Relaxed structures from a DFT study of La in place of Hf at the head-to-tail 90° domain wall on (011) in polar orthorhombic (Pca21) HfO2

They can include metastable forms and reference structures, such as a clean host or a free molecule. Learned potentials proposed many of the starting structures, and made any amorphous part.

The defect with the wall at one place (Hf87LaO176, charge -1), relaxed in r2SCAN+rVV10:
264
Lattice="7.1141 5.2312 0 0 10.4624 0 3.5564 -0.0795 39.3342" pbc="T T T"
O 1.452 3.367 0.326
O 1.452 8.598 0.326
O 4.873 3.719 0.79
O 1.606 6.053 0.829
O 4.874 8.95 0.792
O 1.607 11.284 0.829
Hf 6.69 7.951 0.868
Hf 6.689 13.182 0.867
Hf 3.174 2.465 0.966
O 5.044 6.357 1.015
Hf 3.174 7.697 0.964
O 5.044 11.588 1.015
O 6.789 9.685 2.142
O 6.789 14.917 2.142
O 2.959 4.06 2.514
O 2.959 9.291 2.514
Hf 4.841 5.037 2.628
O 7.163 7.098 2.624
Hf 4.841 10.268 2.628
O 7.162 12.329 2.624
Hf 1.334 5.396 2.778
O 3.199 6.657 2.778
Hf 1.334 10.627 2.778
O 3.199 11.888 2.779
O 4.961 8.537 3.875
O 4.961 13.768 3.874
O 1.152 3.802 4.344
O 1.151 9.033 4.344
Hf 3.003 2.773 4.412
O 5.437 5.918 4.355
Hf 3.003 8.004 4.412
O 5.437 11.149 4.355
O 1.424 1.206 4.623
O 1.424 6.437 4.623
Hf 6.656 7.673 4.562
Hf 6.656 12.904 4.562
O 3.179 4.519 5.625
O 3.179 9.75 5.625
O 3.671 7.142 6.116
O 6.461 9.242 6.122
O 3.671 12.373 6.117
O 6.461 14.474 6.122
Hf 1.203 5.05 6.197
Hf 1.203 10.281 6.197
Hf 4.867 5.387 6.323
Hf 4.867 10.618 6.323
O 6.735 6.615 6.404
O 6.735 11.846 6.404
O 1.384 3.303 7.407
O 1.384 8.534 7.407
O 4.672 3.818 7.886
O 1.892 5.912 7.89
O 4.672 9.05 7.886
O 1.892 11.143 7.89
Hf 6.518 8 7.978
Hf 6.518 13.231 7.978
Hf 3.08 2.445 8.101
Hf 3.08 7.676 8.101
O 4.94 6.441 8.177
O 4.94 11.673 8.177
O 6.707 4.496 9.225
O 6.707 9.727 9.226
O 2.896 4.01 9.66
O 7.21 7.118 9.66
O 2.896 9.241 9.659
O 7.21 12.35 9.66
Hf 4.724 5.063 9.755
Hf 4.724 10.294 9.755
Hf 1.304 5.368 9.88
O 3.129 6.627 9.945
Hf 1.304 10.6 9.88
O 3.129 11.858 9.945
O 4.896 3.334 10.992
O 4.896 8.565 10.993
O 1.196 3.773 11.437
O 5.317 5.982 11.434
O 1.195 9.004 11.437
O 5.317 11.213 11.434
Hf 2.972 2.717 11.564
Hf 6.628 7.718 11.63
Hf 2.972 7.949 11.564
Hf 6.628 12.949 11.63
O 1.357 1.155 11.732
O 1.357 6.386 11.732
O 6.496 4.113 13.049
O 3.166 4.38 13.001
O 3.165 9.612 12.999
O 6.496 9.344 13.05
O 3.518 1.783 13.279
O 3.517 7.014 13.279
Hf 8.273 10.28 13.341
Hf 8.272 15.512 13.341
Hf 4.894 5.365 13.448
O 6.585 6.724 13.426
Hf 4.894 10.595 13.448
O 6.586 11.954 13.426
O 1.372 3.32 14.577
O 1.371 8.551 14.575
O 5.072 3.698 15.047
O 5.068 8.929 15.046
O 8.299 6.005 15.114
O 8.303 11.238 15.113
Hf 3.251 2.696 15.164
Hf 3.249 7.925 15.165
O 4.893 6.338 15.307
Hf 6.764 7.655 15.273
O 4.894 11.568 15.306
Hf 6.765 12.885 15.271
O 3.144 4.433 16.396
O 3.143 9.663 16.397
O 6.982 4.013 16.784
O 6.976 9.247 16.779
O 2.752 1.837 16.898
Hf 5.095 4.998 16.922
O 2.749 7.07 16.902
Hf 5.093 10.23 16.923
Hf 8.597 5.361 17.081
O 6.734 6.607 17.073
Hf 8.595 10.59 17.078
O 6.735 11.838 17.073
O 4.967 3.256 18.124
O 4.964 8.489 18.128
O 4.475 5.873 18.627
O 8.778 8.999 18.605
O 4.47 11.104 18.631
O 8.784 14.238 18.618
Hf 6.92 7.97 18.715
Hf 6.927 13.205 18.706
Hf 3.269 2.402 18.858
O 8.504 6.409 18.912
Hf 3.27 7.636 18.86
O 8.507 11.641 18.912
O 6.741 4.494 19.884
O 6.737 9.726 19.881
O 3.47 3.956 20.384
O 6.235 7.109 20.399
O 3.474 9.2 20.399
O 6.224 12.343 20.386
Hf 8.72 5.017 20.5
Hf 8.733 10.234 20.483
Hf 5.047 5.349 20.621
Hf 5.047 10.583 20.624
O 3.183 1.343 20.688
O 3.205 6.576 20.684
O 8.52 8.48 21.659
O 8.531 13.717 21.653
O 8.051 11.12 22.126
O 5.241 3.793 22.151
O 8.014 5.88 22.171
O 5.267 9.03 22.186
Hf 3.39 2.732 22.289
Hf 3.392 7.976 22.278
Hf 6.842 7.622 22.409
Hf 6.828 12.865 22.367
O 4.979 6.428 22.465
O 4.944 11.652 22.461
O 3.166 4.543 23.342
O 3.194 9.746 23.423
O 7.015 4.005 23.881
O 2.649 1.866 23.98
Hf 5.161 5.038 24.034
O 2.697 7.123 23.973
O 7.045 9.148 23.977
Hf 5.185 10.24 24.05
Hf 8.618 10.55 24.143
O 6.778 11.681 24.097
Hf 8.6 5.334 24.202
O 6.762 6.578 24.269
O 4.739 3.335 25.087
O 4.97 8.52 25.262
O 4.554 5.91 25.796
O 8.8 8.982 25.78
O 4.599 11.172 25.8
O 8.955 14.359 25.759
Hf 6.945 7.959 25.865
La 6.872 13.087 25.91
Hf 3.238 2.372 25.979
Hf 3.292 7.62 25.981
O 8.704 11.501 26.013
O 8.511 6.414 26.087
O 6.772 9.754 27.064
O 6.781 4.601 27.223
O 3.517 3.936 27.575
O 6.231 7.176 27.61
O 3.498 9.154 27.621
Hf 8.761 5.009 27.661
Hf 8.769 10.219 27.655
Hf 5.064 5.379 27.799
Hf 5.06 10.553 27.844
O 3.218 1.313 27.866
O 3.197 6.571 27.879
O 6.165 12.267 27.851
O 8.56 8.476 28.859
O 8.536 13.71 28.886
O 5.266 3.777 29.428
O 8.078 5.885 29.399
O 5.28 9.017 29.409
O 8.073 11.079 29.397
Hf 3.432 2.707 29.453
Hf 3.414 7.95 29.453
Hf 6.871 7.62 29.574
Hf 6.86 12.837 29.641
O 4.991 6.403 29.671
O 4.902 11.608 29.779
O 3.22 4.459 30.676
O 3.211 9.675 30.698
O 7.058 3.959 31.203
Hf 5.205 5.002 31.232
O 9.799 7.116 31.178
O 7.068 9.167 31.176
O 9.83 12.317 31.171
Hf 5.205 10.217 31.26
Hf 8.645 5.347 31.355
Hf 8.65 10.559 31.358
O 6.768 6.562 31.45
O 6.782 11.776 31.479
O 5.014 3.255 32.476
O 5.013 8.475 32.482
O 4.496 5.852 32.949
Hf 6.996 7.936 33.017
O 8.833 8.999 32.96
O 4.491 11.088 32.953
Hf 6.995 13.178 33.03
O 8.834 14.226 32.963
Hf 3.313 2.393 33.135
Hf 3.309 7.618 33.139
O 8.557 6.381 33.234
O 8.567 11.614 33.235
O 6.799 4.431 34.31
O 6.795 9.665 34.294
O 3.49 3.956 34.732
O 6.297 7.063 34.72
O 3.492 9.186 34.734
O 6.296 12.295 34.723
Hf 8.783 5.009 34.799
Hf 8.779 10.241 34.798
Hf 5.084 5.316 34.917
Hf 5.085 10.546 34.92
O 3.251 1.347 34.998
O 3.252 6.577 35
O 8.603 8.522 36.075
O 8.606 13.752 36.077
O 5.189 3.72 36.512
O 8.181 5.926 36.496
O 5.193 8.952 36.511
O 8.176 11.156 36.495
Hf 3.415 2.663 36.604
Hf 3.418 7.895 36.605
Hf 6.871 7.661 36.671
Hf 6.871 12.896 36.673
O 5.022 6.329 36.783
O 5.02 11.56 36.784
O 6.997 4.045 38.141
O 6.997 9.274 38.144
O 10.332 9.549 38.087
O 10.334 14.78 38.086
O 9.979 6.961 38.33
O 9.979 12.191 38.33
Hf 5.223 5.002 38.386
Hf 5.224 10.233 38.387
Hf 8.604 5.308 38.483
O 6.896 6.661 38.478
Hf 8.603 10.54 38.483
O 6.896 11.893 38.479

The defect with the wall at one place (Hf87LaO176, charge -1), relaxed in r2SCAN+rVV10:
264
Lattice="7.1141 5.2312 0 0 10.4624 0 3.5564 -0.0795 39.3342" pbc="T T T"
O 1.421 3.352 0.262
O 1.421 8.582 0.262
O 4.837 3.726 0.731
O 4.836 8.958 0.734
O 1.606 6.036 0.8
O 1.605 11.268 0.798
Hf 6.657 13.186 0.85
Hf 6.656 7.956 0.851
Hf 3.142 2.452 0.957
O 5.012 6.365 0.992
Hf 3.142 7.683 0.957
O 5.014 11.596 0.991
O 6.763 9.694 2.084
O 6.763 14.923 2.081
O 2.928 4.04 2.47
O 2.925 9.274 2.469
Hf 4.812 5.025 2.61
O 7.155 7.099 2.588
Hf 4.812 10.259 2.611
O 7.156 12.328 2.589
Hf 1.313 5.386 2.766
O 3.171 6.636 2.76
Hf 1.308 10.621 2.763
O 3.173 11.865 2.757
O 4.942 8.515 3.809
O 4.946 13.741 3.811
O 1.123 3.796 4.301
O 5.434 5.9 4.316
O 1.119 9.035 4.302
O 5.429 11.132 4.324
Hf 2.987 2.76 4.402
Hf 2.98 8.003 4.395
Hf 6.633 7.66 4.549
Hf 6.638 12.886 4.544
O 1.402 1.208 4.596
O 1.4 6.436 4.601
O 3.171 4.52 5.539
O 3.17 9.765 5.558
O 3.684 7.15 6.072
O 6.426 9.216 6.087
O 3.675 12.371 6.098
O 6.426 14.457 6.087
Hf 1.191 5.02 6.175
Hf 1.188 10.275 6.175
Hf 4.839 5.388 6.308
Hf 4.853 10.608 6.322
O 6.713 6.588 6.376
O 6.715 11.816 6.381
O 1.368 3.246 7.312
O 1.383 8.512 7.304
O 1.986 5.848 7.815
O 4.622 3.842 7.87
O 4.636 9.042 7.853
O 1.876 11.114 7.875
Hf 6.5 13.241 7.926
Hf 6.503 7.988 7.969
Hf 3.054 2.419 8.11
O 4.941 6.448 8.149
Hf 3.051 7.644 8.084
O 4.924 11.678 8.186
O 6.694 9.728 9.147
O 6.686 4.45 9.249
O 7.385 12.316 9.442
O 2.74 3.958 9.582
O 2.854 9.182 9.632
Hf 4.661 5.052 9.73
O 7.21 7.116 9.666
Hf 4.693 10.239 9.74
Hf 1.286 5.367 9.864
O 3.157 6.579 9.936
Hf 1.29 10.613 9.9
O 3.101 11.805 9.958
O 4.661 3.331 10.82
O 4.91 8.445 10.899
O 1.04 3.835 11.477
O 5.439 5.839 11.472
O 1.252 9.181 11.495
O 5.304 10.985 11.476
Hf 2.867 2.774 11.556
Hf 2.965 7.981 11.552
La 6.562 12.992 11.599
O 1.475 6.387 11.744
Hf 6.599 7.644 11.675
O 1.343 1.23 11.766
O 3.143 4.489 12.79
O 3.178 9.689 12.87
O 3.644 1.903 13.253
O 3.683 7.141 13.269
O 6.396 9.188 13.256
Hf 8.259 10.284 13.338
O 6.469 4.109 13.431
Hf 8.315 15.537 13.36
Hf 4.829 5.388 13.479
O 6.696 6.641 13.537
Hf 4.852 10.6 13.482
O 6.738 11.738 13.683
O 1.357 3.301 14.557
O 1.372 8.517 14.576
O 1.856 0.69 15.08
O 4.631 3.816 15.073
O 1.924 5.887 15.054
Hf 6.496 7.991 15.119
O 4.659 9.04 15.095
Hf 6.499 13.226 15.133
Hf 3.058 2.439 15.246
Hf 3.066 7.666 15.238
O 4.936 6.426 15.343
O 4.885 11.677 15.351
O 6.699 9.752 16.346
O 6.689 4.5 16.399
O 7.19 7.138 16.844
O 7.201 12.365 16.842
O 2.859 3.995 16.854
Hf 4.709 5.048 16.908
O 2.858 9.237 16.85
Hf 4.709 10.287 16.905
Hf 8.384 5.384 17.04
Hf 8.395 10.615 17.012
O 3.129 1.388 17.129
O 3.144 6.622 17.117
O 4.903 8.544 18.148
O 4.898 3.305 18.151
O 5.397 5.914 18.62
O 8.193 9.044 18.62
O 5.406 11.143 18.617
O 8.202 14.272 18.631
Hf 2.918 2.76 18.689
Hf 2.925 7.99 18.684
Hf 6.597 7.672 18.806
Hf 6.602 12.903 18.801
O 8.46 6.428 18.904
O 8.47 11.657 18.892
O 3.113 4.481 19.974
O 3.115 9.712 19.976
O 3.61 1.88 20.392
O 6.422 4.007 20.398
O 3.61 7.113 20.392
O 6.423 9.239 20.4
Hf 8.246 5.057 20.471
Hf 8.246 10.292 20.462
Hf 4.825 5.364 20.587
Hf 4.827 10.596 20.584
O 6.657 6.628 20.666
O 6.661 11.862 20.661
O 8.42 8.571 21.745
O 8.42 13.803 21.75
O 4.722 3.766 22.182
O 8.841 5.976 22.168
O 4.723 8.997 22.182
O 8.84 11.207 22.165
Hf 3.04 2.48 22.341
Hf 3.041 7.711 22.341
Hf 6.497 7.941 22.274
Hf 6.496 13.171 22.273
O 4.889 6.374 22.453
O 4.891 11.605 22.451
O 2.914 4.093 23.81
O 6.692 4.362 23.76
O 2.914 9.324 23.811
O 6.692 9.593 23.761
O 7.043 7.005 24.003
O 7.042 12.237 24.002
O 3.015 1.478 24.149
Hf 4.688 5.047 24.056
O 3.014 6.71 24.149
Hf 4.689 10.279 24.056
Hf 8.421 5.354 24.154
Hf 8.421 10.587 24.152
O 4.901 3.332 25.334
O 4.901 8.563 25.334
O 4.743 6.015 25.837
O 8.596 8.913 25.799
O 4.745 11.246 25.837
O 8.595 14.144 25.798
Hf 6.779 7.915 25.874
Hf 6.778 13.146 25.875
Hf 3.181 2.428 25.973
O 8.424 6.319 26.022
Hf 3.181 7.659 25.973
O 8.423 11.55 26.021
O 6.678 4.416 27.151
O 6.678 9.647 27.151
O 3.394 4.021 27.525
O 3.394 9.252 27.524
Hf 8.627 4.999 27.636
O 6.305 7.059 27.632
Hf 8.627 10.23 27.635
O 6.304 12.291 27.633
O 3.154 1.387 27.788
Hf 5.018 5.357 27.786
O 3.154 6.618 27.787
Hf 5.018 10.588 27.786
O 8.506 8.499 28.886
O 8.506 13.73 28.886
Hf 3.349 2.732 29.422
O 5.2 3.761 29.355
O 8.03 5.878 29.365
Hf 3.349 7.963 29.422
O 5.2 8.993 29.355
O 8.03 11.11 29.365
O 4.928 6.395 29.632
Hf 6.81 7.632 29.571
O 4.928 11.626 29.633
Hf 6.81 12.863 29.571
O 3.173 4.476 30.638
O 3.173 9.707 30.638
O 7.004 3.97 31.134
O 9.796 7.099 31.129
O 7.004 9.201 31.134
O 9.796 12.331 31.129
Hf 5.148 5.009 31.208
Hf 5.148 10.24 31.208
Hf 8.598 5.345 31.334
Hf 8.598 10.576 31.334
O 6.731 6.574 31.414
O 6.731 11.805 31.414
O 4.967 3.262 32.421
O 4.967 8.493 32.421
O 4.461 5.87 32.904
O 8.792 9.005 32.9
O 4.461 11.101 32.904
O 8.792 14.237 32.9
Hf 6.946 7.956 32.991
Hf 6.946 13.188 32.991
Hf 3.271 2.402 33.113
Hf 3.272 7.633 33.113
O 8.525 6.397 33.19
O 8.525 11.628 33.19
O 6.757 4.45 34.242
O 6.757 9.682 34.242
O 3.453 3.966 34.675
O 6.256 7.073 34.675
O 3.454 9.197 34.675
O 6.256 12.305 34.675
Hf 8.74 5.019 34.769
Hf 8.74 10.25 34.769
Hf 5.046 5.324 34.894
Hf 5.046 10.555 34.894
O 3.222 1.352 34.959
O 3.222 6.583 34.959
O 8.568 8.521 36.009
O 8.568 13.752 36.009
O 5.153 3.725 36.454
O 8.149 5.937 36.451
O 5.154 8.957 36.454
O 8.149 11.168 36.451
Hf 3.377 2.671 36.58
Hf 6.836 7.671 36.646
Hf 3.377 7.902 36.579
Hf 6.836 12.903 36.645
O 4.993 6.338 36.748
O 4.992 11.57 36.748
O 10.298 9.564 38.019
O 10.298 14.796 38.018
O 6.967 4.067 38.067
O 6.968 9.297 38.067
O 9.946 6.968 38.298
O 9.947 12.198 38.297
Hf 5.191 5.002 38.358
O 6.877 6.676 38.444
Hf 5.191 10.233 38.357
O 6.878 11.907 38.444
Hf 8.57 5.316 38.465
Hf 8.57 10.548 38.465

The defect with the wall at one place (Hf87LaO176, charge -1), relaxed in r2SCAN+rVV10:
264
Lattice="7.1141 5.2312 0 0 10.4624 0 3.5564 -0.0795 39.3342" pbc="T T T"
O 1.437 3.362 0.287
O 1.437 8.593 0.287
O 4.853 3.731 0.756
O 1.612 6.047 0.809
O 4.853 8.963 0.756
O 1.613 11.278 0.809
Hf 6.671 7.963 0.851
Hf 6.672 13.194 0.851
Hf 3.157 2.463 0.956
O 5.028 6.37 0.998
Hf 3.157 7.695 0.956
O 5.028 11.601 0.998
O 6.776 9.699 2.105
O 6.776 14.93 2.104
O 2.941 4.058 2.486
O 2.941 9.289 2.486
Hf 4.825 5.04 2.612
O 7.163 7.109 2.597
Hf 4.825 10.271 2.612
O 7.163 12.34 2.598
Hf 1.322 5.401 2.767
O 3.186 6.653 2.765
Hf 1.322 10.632 2.766
O 3.186 11.884 2.765
O 4.951 8.535 3.836
O 4.951 13.766 3.836
O 1.137 3.813 4.317
O 5.437 5.919 4.328
O 1.136 9.044 4.317
O 5.437 11.15 4.328
Hf 2.991 2.781 4.398
Hf 2.991 8.012 4.398
Hf 6.646 7.676 4.546
Hf 6.646 12.907 4.547
O 1.412 1.216 4.605
O 1.411 6.447 4.606
O 3.172 4.534 5.585
O 3.172 9.766 5.585
O 3.674 7.153 6.09
O 6.444 9.241 6.091
O 3.674 12.384 6.092
O 6.444 14.473 6.091
Hf 1.191 5.052 6.183
Hf 1.192 10.283 6.182
Hf 4.86 5.395 6.308
Hf 4.859 10.626 6.309
O 6.726 6.615 6.383
O 6.724 11.847 6.385
O 1.384 3.295 7.356
O 1.384 8.527 7.355
O 4.65 3.835 7.863
O 1.899 5.914 7.864
O 4.649 9.065 7.86
O 1.901 11.145 7.866
Hf 6.508 8.015 7.957
Hf 6.509 13.246 7.96
Hf 3.076 2.445 8.085
Hf 3.074 7.675 8.084
O 4.933 6.457 8.155
O 4.931 11.687 8.157
O 6.713 4.548 9.119
O 6.711 9.775 9.116
O 2.864 4.01 9.638
O 7.222 7.154 9.638
O 2.864 9.235 9.637
O 7.223 12.387 9.637
Hf 4.724 5.063 9.733
Hf 4.722 10.29 9.732
Hf 1.283 5.399 9.859
O 3.144 6.615 9.931
Hf 1.29 10.626 9.858
O 3.143 11.849 9.934
O 4.92 3.303 10.889
O 4.926 8.524 10.89
O 1.079 3.842 11.402
O 5.427 5.918 11.418
O 1.078 9.063 11.4
O 5.441 11.146 11.402
Hf 2.932 2.789 11.505
Hf 2.937 8.004 11.509
Hf 6.614 7.679 11.629
Hf 6.604 12.915 11.641
O 1.356 1.231 11.707
O 1.357 6.462 11.706
O 3.134 4.529 12.726
O 3.137 9.753 12.676
O 3.678 1.931 13.162
O 6.408 4.008 13.178
O 3.632 7.138 13.199
O 6.411 9.251 13.168
Hf 8.258 10.315 13.289
Hf 8.263 15.518 13.27
Hf 4.837 5.378 13.437
Hf 4.822 10.62 13.415
O 6.658 6.616 13.48
O 6.657 11.857 13.471
O 1.321 3.329 14.444
O 8.419 13.784 14.483
O 1.885 0.714 14.883
O 4.734 3.791 14.982
O 1.704 5.988 14.986
Hf 6.496 7.997 15.035
O 4.696 9.044 14.96
Hf 6.505 13.177 15.112
Hf 3.046 2.482 15.153
Hf 3.032 7.704 15.19
O 4.86 6.409 15.3
O 4.908 11.646 15.256
O 2.87 4.115 16.51
O 2.849 9.337 16.497
O 6.67 4.375 16.564
O 7.231 6.959 16.55
O 6.659 9.599 16.574
O 7.051 12.254 16.841
Hf 4.636 5.032 16.897
Hf 8.435 5.336 16.936
Hf 4.625 10.311 16.885
O 3.067 1.475 16.97
O 2.968 6.696 17.019
Hf 8.404 10.593 17.04
O 4.612 8.684 18.14
O 4.861 3.354 18.154
O 8.57 14.119 18.629
O 4.723 6.021 18.706
La 6.69 7.862 18.652
O 8.774 9.047 18.653
O 4.817 11.281 18.701
O 8.578 6.233 18.823
Hf 6.729 13.128 18.755
Hf 3.183 2.391 18.866
Hf 3.085 7.625 18.883
O 8.345 11.567 18.929
O 6.665 4.413 19.994
O 6.704 9.706 20.199
O 3.373 9.229 20.448
O 3.423 3.956 20.476
Hf 8.611 4.992 20.517
Hf 8.651 10.204 20.538
O 6.241 12.341 20.549
O 3.14 1.367 20.691
Hf 5.007 5.342 20.708
O 3.143 6.574 20.692
O 6.3 6.935 20.683
Hf 5.008 10.588 20.681
O 8.512 8.488 21.822
O 8.487 13.72 21.767
Hf 3.358 2.717 22.328
O 5.214 3.767 22.29
O 8.071 5.851 22.294
Hf 3.336 7.945 22.333
O 5.179 8.967 22.293
O 8.054 11.12 22.287
Hf 6.81 7.606 22.49
O 4.916 11.606 22.544
Hf 6.813 12.844 22.475
O 4.85 6.374 22.601
O 3.167 4.443 23.585
O 3.164 9.675 23.579
O 2.683 1.85 24.057
O 7.013 3.944 24.062
Hf 5.147 4.988 24.125
O 2.644 7.104 24.061
O 6.997 9.193 24.071
Hf 5.141 10.217 24.114
Hf 8.598 5.331 24.244
Hf 8.591 10.568 24.233
O 6.722 6.554 24.334
O 6.708 11.79 24.333
O 4.959 3.243 25.35
O 4.956 8.474 25.349
O 4.441 5.855 25.832
O 8.791 8.994 25.842
O 4.444 11.08 25.831
O 8.791 14.229 25.849
Hf 6.94 7.951 25.899
Hf 6.942 13.176 25.896
Hf 3.26 2.379 26.014
Hf 3.258 7.613 26.017
O 8.507 6.385 26.112
O 8.504 11.611 26.11
O 6.738 4.47 27.112
O 6.74 9.698 27.119
O 3.466 3.947 27.613
O 6.234 7.089 27.606
O 3.465 9.178 27.615
O 6.234 12.32 27.606
Hf 8.726 4.998 27.673
Hf 8.727 10.227 27.672
Hf 5.045 5.335 27.792
Hf 5.045 10.565 27.791
O 3.18 1.332 27.886
O 3.178 6.564 27.887
O 8.526 8.476 28.887
O 8.525 13.709 28.887
Hf 3.4 2.719 29.447
O 5.253 3.77 29.385
O 8.018 5.857 29.38
Hf 3.399 7.95 29.448
O 5.252 9 29.386
O 8.02 11.088 29.379
Hf 6.832 7.614 29.569
Hf 6.832 12.844 29.569
O 4.967 6.386 29.66
O 4.967 11.617 29.66
O 3.199 4.471 30.658
O 3.198 9.703 30.658
O 7.035 3.952 31.161
Hf 5.185 5.002 31.223
O 9.809 7.091 31.153
O 7.035 9.183 31.161
Hf 5.185 10.233 31.223
O 9.809 12.323 31.153
Hf 8.62 5.336 31.345
Hf 8.621 10.567 31.345
O 6.755 6.565 31.436
O 6.755 11.796 31.435
O 4.99 3.254 32.442
O 4.989 8.486 32.442
O 4.483 5.861 32.924
O 8.816 9 32.926
O 4.483 11.093 32.924
O 8.816 14.232 32.926
Hf 6.973 7.948 33.001
Hf 6.973 13.178 33.001
Hf 3.294 2.393 33.123
Hf 3.294 7.624 33.123
O 8.543 6.388 33.21
O 8.543 11.619 33.21
O 6.779 4.441 34.268
O 6.779 9.672 34.268
O 3.475 3.96 34.699
O 6.276 7.07 34.694
O 3.474 9.191 34.699
O 6.276 12.301 34.694
Hf 8.763 5.014 34.781
Hf 8.763 10.245 34.781
Hf 5.068 5.32 34.902
Hf 5.068 10.551 34.902
O 3.238 1.348 34.975
O 3.238 6.579 34.975
O 8.588 8.521 36.038
O 8.588 13.753 36.038
O 5.173 3.725 36.479
O 8.165 5.933 36.468
O 5.173 8.956 36.479
O 8.165 11.164 36.468
Hf 3.399 2.668 36.587
Hf 3.399 7.899 36.587
Hf 6.854 7.67 36.653
Hf 6.854 12.901 36.653
O 5.008 6.336 36.761
O 5.008 11.567 36.761
O 10.315 14.789 38.05
O 6.983 4.06 38.097
O 6.983 9.291 38.097
O 10.315 9.558 38.05
O 9.965 6.966 38.309
O 9.965 12.197 38.31
Hf 5.208 5.005 38.367
Hf 5.208 10.236 38.367
Hf 8.587 5.317 38.47
O 6.888 6.675 38.456
Hf 8.587 10.549 38.47
O 6.889 11.906 38.455
